Relaxed surfaces of MnSbF9 (P-3)

Miller indices refer to the conventional cell with roughly a = 4.9 Å, c = 13.4 Å. A slab's termination, or an adsorbate's site, needn't be the most stable one. Unless it was free, the lattice is the bulk crystal's, which may come from another functional.

A (0001) slab (18 F, 2 Mn and 2 Sb atoms), relaxed in r2SCAN+rVV10:
22
Lattice="4.8657 0 0 -2.4328 4.2138 0 0 0 25.2972" pbc="T T F"
F 0.626 1.48 7.134
F -1.464 2.932 7.134
F 0.838 4.016 7.134
Mn 0 2.809 7.975
F 1.787 0.023 9.264
F 3.952 1.535 9.264
F 1.56 2.655 9.264
Sb 2.433 1.405 10.5
F 3.276 0.05 11.434
F 0.838 1.352 11.434
F 3.184 2.812 11.434
F -0.752 1.402 13.863
F 1.595 2.862 13.863
F -0.843 4.164 13.863
Sb 0 2.809 14.798
F 0.873 1.559 16.033
F -1.519 2.678 16.033
F 0.646 4.19 16.033
Mn 2.433 1.405 17.322
F 1.594 0.198 18.164
F 3.897 1.282 18.164
F 1.807 2.734 18.164

A (0001) slab (18 F, 2 Mn and 2 Sb atoms), relaxed in r2SCAN+rVV10:
22
Lattice="4.8657 0 0 -2.4328 4.2138 0 0 0 25.2506" pbc="T T F"
F -0.743 1.405 7.127
F 1.588 2.868 7.127
F -0.845 4.155 7.127
Sb 0 2.809 8.071
F 0.874 1.559 9.306
F -1.52 2.677 9.306
F 0.646 4.192 9.306
Mn 2.433 1.405 10.595
F 1.596 0.194 11.434
F 3.9 1.286 11.434
F 1.802 2.734 11.434
F 0.63 1.479 13.817
F -1.467 2.928 13.817
F 0.837 4.02 13.817
Mn 0 2.809 14.656
F 1.787 0.022 15.944
F 3.953 1.536 15.944
F 1.559 2.655 15.944
Sb 2.433 1.405 17.179
F 3.277 0.059 18.124
F 0.845 1.346 18.124
F 3.176 2.809 18.124

A (0001) slab (36 F, 4 Mn and 4 Sb atoms), relaxed in r2SCAN+rVV10 with the first 22 atoms held:
44
Lattice="4.8657 0 0 -2.4328 4.2138 0 0 0 38.6957" pbc="T T F"
F -0.752 1.402 13.863
F 1.595 2.861 13.863
F -0.843 4.164 13.863
Sb 0 2.809 14.797
F 0.872 1.557 16.032
F -1.52 2.68 16.032
F 0.648 4.19 16.032
Mn 2.433 1.405 17.319
F 1.597 0.193 18.157
F 3.9 1.286 18.157
F 1.802 2.734 18.157
F 0.631 1.479 20.539
F -1.467 2.927 20.539
F 0.836 4.021 20.539
Mn 0 2.809 21.377
F 1.785 0.024 22.663
F 3.953 1.534 22.663
F 1.561 2.657 22.663
Sb 2.433 1.405 23.899
F 3.276 0.049 24.833
F 0.838 1.352 24.833
F 3.185 2.812 24.833
F 0.626 1.48 7.134
F -1.464 2.932 7.134
F 0.838 4.016 7.134
Mn 0 2.809 7.975
F 1.787 0.023 9.264
F 3.952 1.535 9.264
F 1.56 2.655 9.264
Sb 2.433 1.405 10.5
F 3.276 0.05 11.434
F 0.838 1.352 11.434
F 3.184 2.812 11.434
F -0.752 1.402 27.261
F 1.595 2.862 27.261
F -0.843 4.164 27.261
Sb 0 2.809 28.196
F 0.873 1.559 29.432
F -1.519 2.678 29.432
F 0.646 4.19 29.432
Mn 2.433 1.405 30.72
F 1.594 0.198 31.562
F 3.897 1.282 31.562
F 1.807 2.734 31.562
